Relaxed point defects in CsZn3CdGa3Al2Se9Te3 (P1)

Each is one defect in a periodic cell, named by the atoms that it adds and removes. Nearby atoms may have rearranged, and its site needn't be the most stable one. Unless it was free, the lattice is the bulk crystal's, which may come from another functional.

Cs in place of one Se atom (Al6Cd3Cs4Ga9Se26Te9Zn9, charge -1), relaxed in r2SCAN+rVV10:
66
Lattice="-5.4308 4.8465 7.7664 6.2613 -3.6694 7.821 8.8824 12.1461 -7.8346" pbc="T T T"
Ga 7.947 9.005 -4.465
Zn 6.211 14.067 -2.681
Se 8.884 10.267 -2.556
Se 5.319 11.909 -1.872
Al 10.571 8.898 -1.562
Cs 6.273 8.613 -1.115
Se 4.419 5.332 -0.981
Se 9.488 7.053 -0.554
Ga 6.195 3.859 -0.43
Ga 3.506 12.311 -0.35
Te 2.701 9.943 0.418
Te 11.662 9.989 0.596
Te 1.718 3.213 1.106
Te 7.744 11.517 1.085
Cd 2.41 6.022 1.446
Te 7.279 5.032 1.638
Te 4.532 13.671 1.671
Cs 5.245 7.921 2.024
Ga 0.75 10.399 2.185
Ga 3.575 1.89 2.368
Ga 9.742 10.473 2.385
Se 12.56 6.844 2.518
Se 2.671 -0.261 2.88
Al 8.872 3.495 2.935
Al -0.005 3.571 3.023
Se -0.33 8.447 2.969
Se 8.812 8.352 2.971
Ga 4.755 5.014 3.105
Al 6.227 12.197 3.097
Se -0.913 1.454 3.54
Se 8.008 1.405 3.578
Zn 1.651 7.168 3.643
Zn 10.591 7.088 4.007
Se 1.68 11.692 4.01
Se 5.417 10.276 4.109
Se 10.58 11.765 4.238
Se 4.366 2.921 4.361
Zn 1.02 0.323 4.576
Se 9.717 4.858 4.72
Se 0.821 4.925 4.8
Zn -1.822 9.028 4.825
Zn 7.253 8.713 4.859
Se 7.139 13.48 4.88
Se 6.067 6.585 5.239
Zn 6.339 1.814 5.282
Se -2.833 6.631 5.378
Zn 3.356 10.439 5.363
Se 2.546 8.188 5.766
Se 5.452 -0.352 6.129
Al 7.745 5.18 6.087
Al -1.085 5.229 6.204
Se 1.869 1.544 6.495
Se 8.185 10.146 6.563
Se 6.955 3.241 7.127
Se -2.061 3.252 7.09
Ga 3.55 0.181 7.484
Cs 3.541 4.725 7.537
Cs -5.375 4.833 7.719
Cd -0.082 1.9 8.227
Cd 6.099 10.473 8.181
Te 0.067 6.32 8.31
Te 5.124 7.928 8.737
Te 4.54 1.519 9.547
Se 0.924 3.182 10.29
Ga 2.566 1.752 11.266
Zn -0.936 3.552 11.876

Cs in place of one Se atom (Al6Cd3Cs4Ga9Se26Te9Zn9, charge -3), relaxed in r2SCAN+rVV10:
66
Lattice="-5.4308 4.8465 7.7664 6.2613 -3.6694 7.821 8.8824 12.1461 -7.8346" pbc="T T T"
Ga 7.928 9.124 -4.384
Zn 6.072 14.006 -2.784
Se 8.801 10.319 -2.456
Se 5.31 11.861 -1.938
Al 10.535 8.896 -1.64
Se 4.554 5.084 -1.303
Se 9.669 6.971 -0.578
Ga 3.519 12.442 -0.478
Cs 6.229 8.238 -0.127
Cs 0.016 0.124 0.052
Te 11.604 10.064 0.432
Te 2.956 10.126 0.463
Cd 2.772 5.548 0.64
Te 7.701 11.61 0.934
Te 1.448 3.344 1.608
Te 4.464 13.79 1.633
Te 7.216 4.845 1.664
Ga 9.651 10.446 2.192
Ga 4.018 2.186 2.333
Se 12.506 6.821 2.436
Se 3.918 6.972 2.535
Ga 1.21 10.228 2.576
Se 2.584 -0.024 2.834
Se 8.785 8.292 2.813
Al 6.145 12.186 2.945
Al 8.984 3.441 3.073
Al -0.604 3.65 3.256
Se -1.147 1.332 3.382
Ga 5.448 5.371 3.572
Se -0.321 7.159 3.597
Se 5.298 10.088 3.582
Se 8.061 1.369 3.698
Zn 1.84 8.186 3.673
Zn 4.277 -1.187 3.994
Zn 10.584 7.092 3.955
Se 10.404 11.695 4.071
Se 1.714 11.94 4.306
Zn 0.866 0.366 4.439
Zn 7.216 8.882 4.598
Se 4.716 3.412 4.732
Se 7.045 13.472 4.747
Se 9.833 4.851 4.81
Zn -1.918 8.497 4.775
Cs 2.09 5.082 4.862
Zn 3.567 10.592 5.234
Al -1.269 5.089 5.348
Se 6.301 6.716 5.43
Zn 6.454 1.915 5.452
Se 2.813 8.376 5.95
Se 5.291 -0.221 6.022
Se 1.684 1.729 6.296
Al 7.991 5.267 6.302
Se 8.14 10.219 6.413
Se -2.292 3.301 6.881
Ga 0.759 8.359 7.239
Ga 3.313 0.292 7.276
Se 7.116 3.342 7.352
Te -0.051 5.923 7.565
Cd -0.31 2.066 8.017
Cs 3.641 4.75 8.218
Cd 6.181 10.265 8.172
Te 5.404 7.733 9.097
Te 4.192 1.477 9.388
Se 0.668 3.272 10.141
Ga 2.208 1.744 11.086
Se 2.955 2.762 13.149

Cs in place of one Se atom (Al6Cd3Cs4Ga9Se26Te9Zn9, charge +2, atomic moments summing to 0.5 μB), loosely relaxed in r2SCAN+rVV10:
66
Lattice="-5.4308 4.8465 7.7664 6.2613 -3.6694 7.821 8.8824 12.1461 -7.8346" pbc="T T T"
Ga 7.934 9 -4.372
Se 8.825 10.211 -2.405
Zn 5.371 14.131 -2.145
Se 5.279 11.806 -1.779
Al 10.578 8.796 -1.552
Se 4.725 5.219 -1.486
Se 9.598 6.9 -0.61
Ga 6.242 3.803 -0.314
Ga 3.368 12.203 -0.32
Cs 6.148 8.311 -0.113
Cd 2.676 5.474 0.001
Te 11.686 10.022 0.539
Te 2.69 9.877 0.592
Te 7.744 11.526 0.984
Te 1.584 3.06 1.068
Te 4.437 13.617 1.657
Te 7.146 5.149 1.768
Ga 3.562 1.979 2.334
Ga 9.681 10.387 2.265
Ga 0.81 10.495 2.39
Al 1.011 5.236 2.523
Se 3.325 6.51 2.51
Se 12.64 6.931 2.579
Se 2.645 -0.24 2.751
Se -0.032 8.307 2.895
Se 8.834 8.255 2.89
Al 8.897 3.575 3.04
Al 6.112 11.998 2.969
Se 8.025 1.431 3.505
Ga 5.173 5.271 3.48
Se 5.234 9.88 3.527
Cs -0.939 1.813 3.56
Zn 10.613 7.071 4.019
Se 10.451 11.789 4.091
Se 4.342 3.148 4.279
Zn 1.663 7.316 4.31
Se 1.667 11.763 4.261
Zn -1.807 8.756 4.518
Zn 7.126 8.719 4.607
Zn 1.566 -0.245 4.846
Se 7.024 13.33 4.751
Se 0.92 4.943 4.939
Se 9.787 4.86 4.862
Zn 6.255 1.809 5.119
Zn 3.563 10.423 5.201
Se -2.903 6.627 5.301
Se 6.041 6.567 5.378
Se 5.357 -0.343 5.954
Al -1.124 5.294 6.132
Se 2.79 8.274 6.139
Al 7.816 5.201 6.209
Se 1.854 1.578 6.332
Se 8.115 10.02 6.434
Se 6.866 3.201 7.038
Se -2.019 3.268 7.022
Ga 3.553 0.255 7.427
Cs 9.665 13.253 7.423
Cs 3.53 4.766 7.697
Cd -0.046 1.843 8.168
Cd 6.235 10.496 8.235
Te 0.023 6.305 8.315
Te 5.185 7.99 8.891
Te 4.523 1.551 9.476
Se 0.895 3.198 10.2
Ga 2.559 1.764 11.137
Zn -0.993 3.405 11.734

Cs in place of one Se atom (Al6Cd3Cs4Ga9Se26Te9Zn9, charge -2, atomic moments summing to 0.6 μB), loosely relaxed in r2SCAN+rVV10:
66
Lattice="-5.4308 4.8465 7.7664 6.2613 -3.6694 7.821 8.8824 12.1461 -7.8346" pbc="T T T"
Ga 7.927 9.125 -4.392
Zn 6.107 14.022 -2.721
Se 8.816 10.319 -2.46
Se 5.322 11.866 -1.917
Al 10.551 8.902 -1.635
Se 4.539 5.159 -1.315
Se 9.669 6.982 -0.593
Ga 3.492 12.423 -0.498
Cs 6.228 8.301 -0.159
Te 2.897 10.102 0.423
Te 11.611 10.05 0.458
Cd 2.689 5.628 0.553
Te 7.734 11.611 0.948
Te 1.432 3.381 1.57
Te 7.315 4.956 1.618
Te 4.45 13.76 1.62
Ga 3.692 2.042 2.238
Ga 9.665 10.448 2.235
Se 12.515 6.835 2.431
Se 3.852 6.987 2.476
Ga 1.193 10.231 2.564
Se 8.79 8.29 2.819
Se 2.582 -0.093 2.859
Al 6.143 12.174 2.933
Al 9.007 3.461 3.057
Se -1.115 1.337 3.43
Al -0.545 3.643 3.388
Ga 5.429 5.381 3.389
Se 5.277 10.076 3.549
Se 8.095 1.381 3.685
Se -0.291 7.107 3.735
Zn 1.828 8.2 3.689
Zn 4.338 -1.243 4.009
Zn 10.605 7.115 3.958
Se 10.431 11.686 4.123
Se 4.713 3.239 4.26
Se 1.698 11.943 4.29
Zn 0.865 0.362 4.505
Zn 7.161 8.828 4.569
Se 7.052 13.457 4.74
Se 9.816 4.873 4.805
Zn -1.913 8.516 4.802
Cs 2.231 5.107 5.048
Zn 3.568 10.623 5.21
Zn 6.409 1.885 5.368
Se 6.183 6.635 5.353
Al -1.212 5.142 5.456
Se 5.304 -0.228 6.024
Se 2.803 8.419 5.957
Al 7.931 5.268 6.245
Se 1.759 1.736 6.32
Se 8.098 10.166 6.379
Se -2.23 3.332 6.94
Se 6.971 3.349 7.248
Ga 3.351 0.271 7.331
Ga 0.778 8.498 7.273
Te -0.021 6.068 7.737
Cs 6.233 -3.597 7.84
Cd -0.256 2.045 8.031
Cd 6.177 10.286 8.169
Cs 3.659 4.705 8.373
Te 5.405 7.744 9.069
Te 4.258 1.434 9.457
Se 0.723 3.25 10.163
Ga 2.253 1.722 11.141
Se 2.979 2.775 13.201

Cs in place of one Te atom (Al6Cd3Cs4Ga9Se27Te8Zn9, charge +1), loosely relaxed in r2SCAN+rVV10:
66
Lattice="-5.4308 4.8465 7.7664 6.2613 -3.6694 7.821 8.8824 12.1461 -7.8346" pbc="T T T"
Ga 7.93 8.945 -4.373
Zn 6.234 14.025 -2.657
Se 8.784 10.111 -2.392
Se 5.41 11.84 -1.828
Al 10.604 8.799 -1.583
Se 4.636 5.323 -1.445
Se 9.655 6.837 -0.683
Ga 3.544 12.348 -0.435
Ga 6.115 3.813 -0.283
Cs 6.374 8.443 -0.154
Cs 1.732 3.702 -0.043
Cd 3.067 6.756 0.088
Te 2.725 9.994 0.496
Te 11.723 9.921 0.555
Te 7.865 11.608 1.049
Te 7.16 5.18 1.743
Te 4.48 13.639 1.684
Ga 0.814 10.449 2.349
Ga 9.788 10.437 2.326
Se 12.615 6.805 2.522
Se 3.497 6.737 2.609
Se -0.08 8.285 2.85
Se 2.593 -0.132 2.908
Ga 2.765 2.295 2.924
Se 8.889 8.294 2.863
Al 8.899 3.604 3.023
Al 6.175 12.052 2.987
Al 0.31 3.371 3.339
Se 7.998 1.478 3.536
Ga 5.223 5.353 3.487
Se 5.253 9.944 3.498
Se -0.86 1.357 3.614
Zn 10.682 7.139 4.016
Zn 1.596 7.122 4.148
Se 1.657 11.691 4.223
Se 10.632 11.707 4.196
Se 4.35 3.349 4.476
Zn -1.787 8.817 4.497
Zn 7.175 8.805 4.536
Zn 0.947 0.068 4.707
Se 9.751 4.927 4.837
Se 7.095 13.386 4.753
Zn 6.209 1.904 5.108
Se 0.864 4.925 5.09
Se -2.791 6.568 5.206
Zn 3.525 10.315 5.189
Se 6.034 6.721 5.351
Se 5.354 -0.301 5.881
Al 7.769 5.35 6.149
Se 2.591 8.182 6.091
Al -1.143 5.275 6.356
Se 8.155 10.063 6.393
Se 1.946 1.49 6.459
Se 6.87 3.341 7.048
Se -2.074 3.246 7.117
Ga 3.6 0.11 7.467
Cs 9.714 13.186 7.627
Cs 3.364 4.743 7.83
Cd -0.013 1.958 8.155
Cd 6.25 10.394 8.187
Te -0.459 6.576 8.568
Te 5.149 7.923 8.861
Te 4.814 1.288 9.561
Se 1.035 3.145 10.242
Ga 2.658 1.602 11.126
Zn -0.991 3.457 11.666

Cs in place of one Te atom (Al6Cd3Cs4Ga9Se27Te8Zn9, charge +3), loosely relaxed in r2SCAN+rVV10:
66
Lattice="-5.4308 4.8465 7.7664 6.2613 -3.6694 7.821 8.8824 12.1461 -7.8346" pbc="T T T"
Ga 7.841 8.973 -4.418
Se 8.769 10.163 -2.456
Zn 6.315 13.907 -2.541
Se 5.357 11.814 -1.808
Al 10.593 8.845 -1.639
Se 4.549 5.239 -1.326
Se 9.624 6.957 -0.674
Ga 6.246 3.886 -0.374
Ga 3.467 12.349 -0.423
Cs 6.17 8.378 -0.174
Te 11.691 10.222 0.44
Cd 2.664 5.582 0.464
Te 2.744 10.01 0.539
Te 7.771 11.607 0.969
Te 1.644 3.086 1.341
Te 7.206 5.201 1.71
Te 4.427 13.665 1.685
Ga 0.811 10.522 2.28
Ga 9.677 10.496 2.274
Ga 3.723 1.927 2.352
Se 3.661 6.919 2.474
Se 12.581 6.9 2.493
Se 8.894 8.329 2.832
Se 2.724 -0.214 2.879
Se -0.081 8.353 2.873
Al 8.933 3.643 3.003
Al 6.125 12.075 2.957
Ga 5.256 5.433 3.43
Se -0.932 1.545 3.519
Se 8.027 1.503 3.484
Se 5.288 9.958 3.514
Al 0.916 2.979 3.909
Zn 10.652 7.123 4.008
Zn 1.824 7.366 3.995
Se 4.404 3.277 4.228
Se 10.699 11.646 4.168
Se 1.605 11.725 4.214
Zn 0.776 0 4.367
Zn -1.776 8.937 4.527
Zn 7.199 8.805 4.573
Se 9.804 4.898 4.838
Se 0.768 5.12 4.839
Se 7.119 13.361 4.752
Zn 6.339 2.004 5.128
Zn 3.563 10.467 5.147
Se 6.142 6.634 5.358
Se -2.859 6.701 5.397
Se 5.429 -0.207 5.952
Se 2.719 8.297 6.017
Se 1.671 1.735 6.168
Al 7.873 5.24 6.233
Al -1.143 5.25 6.274
Se 8.161 10.126 6.376
Ga 3.215 0.025 6.602
Se 6.905 3.241 7.13
Se -2.126 3.295 7.118
Cs 3.552 4.927 7.471
Cs 9.635 13.234 7.755
Cd 6.241 10.486 8.135
Cd -0.157 1.967 8.231
Te 0.111 6.34 8.327
Te 5.163 8.011 8.822
Cs 4.877 1.575 9.577
Se 1.04 3.233 10.219
Ga 2.059 1.784 11.724
Zn -0.953 3.407 11.744

Cs in place of one Te atom (Al6Cd3Cs4Ga9Se27Te8Zn9, charge -1), loosely relaxed in r2SCAN+rVV10:
66
Lattice="-5.4308 4.8465 7.7664 6.2613 -3.6694 7.821 8.8824 12.1461 -7.8346" pbc="T T T"
Ga 7.833 9.047 -4.454
Zn 6.037 14.098 -2.79
Se 8.66 10.229 -2.502
Se 5.31 11.887 -1.866
Al 10.508 8.979 -1.577
Se 4.627 5.262 -1.314
Se 9.516 7.016 -0.689
Ga 3.437 12.377 -0.468
Ga 6.225 3.816 -0.32
Cs 6.162 8.407 -0.114
Te 11.577 10.234 0.446
Cd 2.743 5.465 0.475
Te 2.749 10.025 0.526
Te 7.752 11.626 0.989
Te 1.727 3.026 1.438
Te 4.395 13.7 1.626
Te 7.191 5.138 1.765
Ga 9.686 10.418 2.297
Ga 0.836 10.588 2.278
Ga 3.744 1.819 2.458
Se 3.668 6.837 2.53
Se 12.509 6.906 2.452
Se 2.669 -0.283 2.833
Se 8.757 8.259 2.83
Al 6.116 12.114 2.948
Al 8.915 3.56 3.046
Se 0.024 8.485 3.007
Se -1.072 1.671 3.374
Ga 5.231 5.304 3.495
Se 5.227 9.993 3.519
Se 8.081 1.428 3.558
Zn 10.585 7.168 3.992
Al 0.827 2.937 4.05
Zn 1.843 7.291 4.093
Se 10.317 11.634 4.227
Se 1.603 11.801 4.188
Zn 0.705 0.068 4.288
Se 4.474 3.169 4.339
Zn 7.118 8.773 4.568
Zn -1.801 8.743 4.688
Se 9.811 4.895 4.825
Se 6.963 13.39 4.778
Se 0.983 5.103 5.065
Zn 6.351 1.73 5.229
Se -2.797 6.595 5.169
Zn 3.514 10.49 5.163
Se 6.105 6.56 5.401
Se 5.363 -0.31 6.014
Se 1.532 1.644 5.981
Se 2.742 8.32 6.074
Al 7.89 5.211 6.232
Al -1.155 5.33 6.22
Se 8.014 10.08 6.412
Se -2.177 3.337 6.966
Se 7.028 3.192 7.103
Ga 3.498 0.754 7.54
Cs 3.475 4.556 7.795
Cd -0.18 2.044 8.071
Cd 6.082 10.497 8.144
Te 0.117 6.306 8.372
Te 5.112 7.947 8.819
Cs 5.596 1.823 9.85
Se 0.821 3.161 10.181
Ga 2.544 1.342 10.625
Zn -0.948 3.443 11.808
Cs 0.758 1.254 15.289

Cs in place of one Te atom (Al6Cd3Cs4Ga9Se27Te8Zn9, charge -3), loosely relaxed in r2SCAN+rVV10:
66
Lattice="-5.4308 4.8465 7.7664 6.2613 -3.6694 7.821 8.8824 12.1461 -7.8346" pbc="T T T"
Ga 7.892 9.004 -4.361
Zn 6.2 14.177 -2.65
Se 8.717 10.239 -2.421
Se 5.347 11.968 -1.826
Al 10.487 8.876 -1.583
Se 4.609 5.487 -1.405
Se 9.573 6.898 -0.685
Ga 5.392 3.386 -0.394
Ga 3.472 12.361 -0.388
Cs 6.223 8.295 0.026
Cd 2.725 5.605 0.4
Te 11.622 10.012 0.54
Te 2.777 10.023 0.588
Te 1.499 3.195 0.975
Te 7.752 11.616 1.041
Ga 3.866 1.834 1.408
Te 7.291 5.039 1.726
Te 4.438 13.702 1.675
Ga 9.71 10.509 2.344
Ga 0.819 10.431 2.38
Se 3.704 6.806 2.54
Se 12.548 6.824 2.496
Se 2.509 -0.11 2.826
Se -0.035 8.284 2.926
Se 8.856 8.334 2.871
Al 0.002 3.645 3.021
Al 6.114 12.108 3.016
Al 8.957 3.699 3.165
Ga 5.337 5.239 3.39
Se -0.978 1.534 3.53
Se 5.257 9.986 3.579
Zn 4.219 -1.223 4.009
Se 8.166 1.623 3.957
Se 4.434 3.116 3.97
Zn 1.791 7.083 4.099
Zn 10.645 7.189 4.054
Se 1.66 11.731 4.23
Se 10.536 11.796 4.19
Zn 0.926 0.301 4.537
Zn 7.17 8.791 4.592
Zn -1.664 8.778 4.704
Se 6.995 13.434 4.801
Se 0.754 4.941 4.856
Se 9.928 4.985 4.946
Zn 3.455 10.237 5.249
Zn 6.156 1.998 5.263
Se 6.196 6.619 5.332
Se -2.954 6.688 5.275
Se 5.309 -0.253 5.97
Se 2.506 8.203 6.092
Al 7.927 5.278 6.254
Se 1.797 1.577 6.444
Se 8.084 10.099 6.446
Al -1.081 5.672 6.486
Cs 3.845 4.511 6.921
Se -2.099 3.437 7.033
Se 6.97 3.343 7.18
Ga 3.482 0.222 7.431
Cs 9.71 13.31 7.637
Cd -0.205 2.019 8.104
Cd 6.116 10.371 8.193
Cs 1.576 6.034 8.793
Te 5.115 7.859 8.92
Te 4.452 1.553 9.503
Se 0.721 3.149 10.28
Ga 2.471 1.802 11.2

Cs in place of one Te atom (Al6Cd3Cs4Ga9Se27Te8Zn9, charge +2, atomic moments summing to 0.6 μB), loosely relaxed in r2SCAN+rVV10:
66
Lattice="-5.4308 4.8465 7.7664 6.2613 -3.6694 7.821 8.8824 12.1461 -7.8346" pbc="T T T"
Ga 7.838 8.967 -4.39
Zn 6.278 13.945 -2.535
Se 8.74 10.16 -2.427
Se 5.347 11.832 -1.79
Al 10.62 8.918 -1.576
Se 4.548 5.222 -1.313
Se 9.627 6.981 -0.69
Ga 6.251 3.874 -0.361
Ga 3.465 12.36 -0.401
Cs 6.185 8.397 -0.155
Cs 15.045 8.429 0.014
Cd 2.671 5.546 0.506
Te 11.67 10.244 0.493
Te 2.753 10.013 0.555
Te 7.79 11.639 1.006
Te 1.643 3.093 1.462
Te 7.241 5.21 1.703
Te 4.421 13.673 1.706
Ga 0.795 10.495 2.284
Ga 9.72 10.485 2.272
Ga 3.75 1.942 2.379
Se 3.688 6.912 2.493
Se 12.572 6.888 2.526
Se -0.097 8.325 2.849
Se 2.784 -0.21 2.888
Se 8.878 8.338 2.864
Al 8.949 3.637 3.007
Al 6.148 12.108 2.988
Ga 5.293 5.42 3.432
Se 8.052 1.501 3.485
Se 5.298 9.983 3.522
Se -0.944 1.492 3.553
Al 0.852 2.961 4.046
Zn 10.637 7.139 4.031
Zn 1.815 7.355 3.982
Se 4.494 3.27 4.244
Se 1.596 11.706 4.214
Se 10.669 11.672 4.211
Zn 0.817 0 4.427
Zn -1.772 8.903 4.533
Zn 7.195 8.818 4.59
Se 0.534 5.195 4.659
Se 9.819 4.894 4.844
Se 7.13 13.387 4.775
Zn 6.372 1.919 5.166
Zn 3.568 10.478 5.151
Se 6.169 6.625 5.363
Se -2.935 6.756 5.485
Se 5.435 -0.232 5.969
Se 2.711 8.3 6
Ga 3.009 -0.252 6.093
Se 1.767 1.942 6.153
Al 7.897 5.23 6.248
Al -1.197 5.288 6.283
Se 8.15 10.134 6.402
Se 6.949 3.229 7.138
Se -2.135 3.312 7.142
Cs 3.539 4.951 7.422
Cd -0.091 1.957 8.111
Cd 6.222 10.521 8.153
Te 0.122 6.327 8.323
Te 5.175 8.024 8.818
Cs 4.736 1.403 9.294
Se 1.108 3.195 10.158
Ga 2.094 1.805 11.742
Zn -0.823 3.41 11.721

Cs in place of one Te atom (Al6Cd3Cs4Ga9Se27Te8Zn9, charge -2, atomic moments summing to 0.5 μB), loosely relaxed in r2SCAN+rVV10:
66
Lattice="-5.4308 4.8465 7.7664 6.2613 -3.6694 7.821 8.8824 12.1461 -7.8346" pbc="T T T"
Ga 7.893 9.032 -4.344
Zn 6.208 14.22 -2.558
Se 8.71 10.259 -2.392
Se 5.365 11.99 -1.79
Al 10.468 8.881 -1.548
Se 4.646 5.423 -1.415
Se 9.548 6.9 -0.663
Ga 3.461 12.359 -0.385
Cs 6.214 8.316 0.005
Cd 2.714 5.533 0.342
Te 2.756 10.01 0.548
Te 11.627 10.021 0.565
Te 1.492 3.17 1.063
Te 7.779 11.643 1.076
Ga 3.722 1.66 1.591
Te 7.199 4.954 1.585
Te 4.428 13.695 1.684
Ga 0.821 10.457 2.347
Ga 9.732 10.524 2.378
Se 3.692 6.794 2.451
Se 12.558 6.848 2.498
Se 2.473 -0.181 2.919
Se -0.04 8.304 2.877
Se 8.872 8.346 2.884
Al 6.111 12.114 3.028
Al -0.039 3.668 3.069
Al 8.933 3.716 3.083
Ga 5.294 5.209 3.301
Se -0.996 1.563 3.602
Se 5.254 9.983 3.557
Se 8.158 1.653 3.922
Se 4.397 3.066 3.901
Zn 1.797 7.094 3.992
Zn 4.223 -1.275 4.095
Zn 10.677 7.226 4.068
Se 1.649 11.745 4.214
Se 10.54 11.798 4.263
Zn 0.892 0.339 4.626
Zn -1.676 8.817 4.629
Zn 7.16 8.79 4.579
Se 6.978 13.411 4.847
Se 0.766 4.991 4.873
Se 9.907 4.989 4.872
Zn 6.135 1.977 5.227
Se 6.198 6.569 5.229
Zn 3.472 10.308 5.217
Se -2.933 6.752 5.34
Se 5.302 -0.233 6.021
Se 2.594 8.184 5.988
Al 7.922 5.251 6.204
Se 8.07 10.084 6.441
Se 1.815 1.624 6.494
Al -1.042 5.741 6.472
Cs 3.878 4.547 6.839
Se 6.974 3.308 7.141
Se -2.037 3.539 7.105
Ga 0.216 8.183 7.078
Ga 3.475 0.239 7.485
Cs 9.682 13.293 7.665
Cd -0.176 2.046 8.175
Cd 6.118 10.396 8.198
Cs 1.545 5.891 8.802
Te 5.116 7.868 8.873
Te 4.445 1.593 9.554
Se 0.733 3.123 10.392
Ga 2.495 1.787 11.288

Cs in place of one Cd atom (Al6Cd2Cs4Ga9Se27Te9Zn9, charge -1), loosely relaxed in r2SCAN+rVV10:
66
Lattice="-5.4308 4.8465 7.7664 6.2613 -3.6694 7.821 8.8824 12.1461 -7.8346" pbc="T T T"
Ga 7.95 8.991 -4.375
Zn 6.177 14.016 -2.566
Se 8.811 10.222 -2.428
Se 5.343 11.835 -1.785
Se 4.916 5.221 -1.561
Al 10.58 8.869 -1.575
Se 9.635 6.907 -0.667
Ga 3.461 12.292 -0.382
Cs 6.228 8.362 -0.085
Cs 2.352 5.84 0.276
Te 11.734 10.01 0.531
Te 2.744 9.951 0.563
Te 1.37 2.752 0.998
Te 7.87 11.63 1.029
Te 4.471 13.691 1.646
Te 7.217 5.131 1.792
Ga 3.409 1.955 2.273
Ga 9.815 10.493 2.318
Ga 0.854 10.432 2.382
Se 12.568 6.799 2.53
Se 3.839 7.138 2.74
Se 0.019 8.239 2.831
Se 8.927 8.345 2.842
Se 2.685 -0.237 2.961
Al -0.073 3.48 2.999
Al 6.218 12.188 2.976
Al 8.922 3.58 3.096
Ga 5.226 5.445 3.521
Se 5.314 10.102 3.497
Se -0.987 1.407 3.655
Se 8.064 1.467 3.669
Se 4.242 3.274 4.086
Zn 10.642 7.109 4.053
Zn 1.826 7.164 4.077
Se 1.704 11.734 4.234
Se 10.603 11.736 4.222
Zn 7.199 8.881 4.487
Zn 0.964 0.251 4.633
Zn -1.665 8.741 4.57
Se 0.854 4.867 4.75
Se 7.102 13.434 4.809
Se 9.768 4.897 4.916
Zn 6.136 1.995 5.07
Zn 3.58 10.34 5.199
Se -2.812 6.613 5.322
Se 6.176 6.846 5.326
Se 5.449 -0.193 6.018
Se 2.808 8.153 6.09
Al -1.058 5.231 6.161
Al 7.758 5.368 6.194
Se 1.917 1.613 6.424
Se 8.124 10.057 6.424
Se 6.243 3.709 6.757
Se -2.045 3.305 7.12
Ga 3.557 0.223 7.42
Ga 0.882 8.664 7.406
Cs 9.61 13.064 7.531
Cs 3.254 4.817 7.769
Cd -0.002 1.993 8.185
Cd 6.191 10.383 8.191
Te -0.028 6.358 8.322
Te 5.169 7.897 8.924
Te 4.548 1.503 9.521
Se 0.965 3.201 10.306
Ga 2.573 1.706 11.229
Zn -0.929 3.529 11.858

Cd in place of one Se atom (Al6Cd4Cs3Ga9Se26Te9Zn9, charge +2), relaxed in r2SCAN+rVV10:
66
Lattice="-5.4308 4.8465 7.7664 6.2613 -3.6694 7.821 8.8824 12.1461 -7.8346" pbc="T T T"
Ga 7.936 9.031 -4.395
Zn 6.226 14.052 -2.664
Se 8.834 10.252 -2.482
Se 5.408 11.838 -1.84
Al 10.58 8.873 -1.612
Se 4.641 5.283 -1.396
Se 9.626 6.906 -0.699
Cs 6.323 8.472 -0.375
Ga 3.579 12.309 -0.401
Ga 6.2 3.82 -0.336
Cd 2.659 5.604 0.254
Te 11.691 9.979 0.537
Te 2.695 9.922 0.587
Te 7.851 11.578 1.024
Te 1.656 3.207 1.133
Te 7.233 5.217 1.663
Te 4.491 13.635 1.679
Ga 0.754 10.524 2.345
Ga 9.78 10.455 2.342
Ga 3.556 1.984 2.409
Se 12.595 6.847 2.494
Cd 3.824 7.623 2.451
Se -0.142 8.347 2.833
Se 8.887 8.284 2.841
Se 2.669 -0.169 2.907
Al 6.174 12.035 2.944
Al -0.099 3.619 3.024
Al 8.894 3.592 3.037
Ga 5.254 5.417 3.36
Se -0.914 1.475 3.531
Se 7.975 1.485 3.553
Se 5.291 9.861 3.568
Zn 10.67 7.141 4.006
Se 4.373 3.348 4.234
Se 1.665 11.741 4.189
Se 10.574 11.709 4.241
Zn 1.251 7.186 4.33
Zn 0.972 0.305 4.612
Zn 7.265 8.695 4.599
Zn -1.881 8.784 4.591
Se 9.795 4.894 4.829
Se 7.068 13.316 4.766
Se 0.823 4.871 4.877
Zn 6.221 1.878 5.194
Zn 3.521 10.411 5.18
Se 6.107 6.597 5.347
Se -2.865 6.616 5.366
Se 5.397 -0.281 6.024
Se 2.67 8.196 5.95
Al 7.851 5.182 6.191
Al -1.143 5.228 6.26
Se 1.903 1.615 6.435
Se 8.153 9.987 6.442
Se -2.072 3.251 7.12
Se 6.871 3.257 7.13
Ga 3.512 0.183 7.427
Cs 9.717 13.263 7.644
Cs 3.457 4.717 7.676
Cd -0.024 1.961 8.204
Cd 6.217 10.443 8.173
Te 0.039 6.348 8.369
Te 5.1 7.959 8.829
Te 4.48 1.513 9.532
Se 0.927 3.202 10.31
Ga 2.505 1.69 11.252
Zn -0.995 3.452 11.826
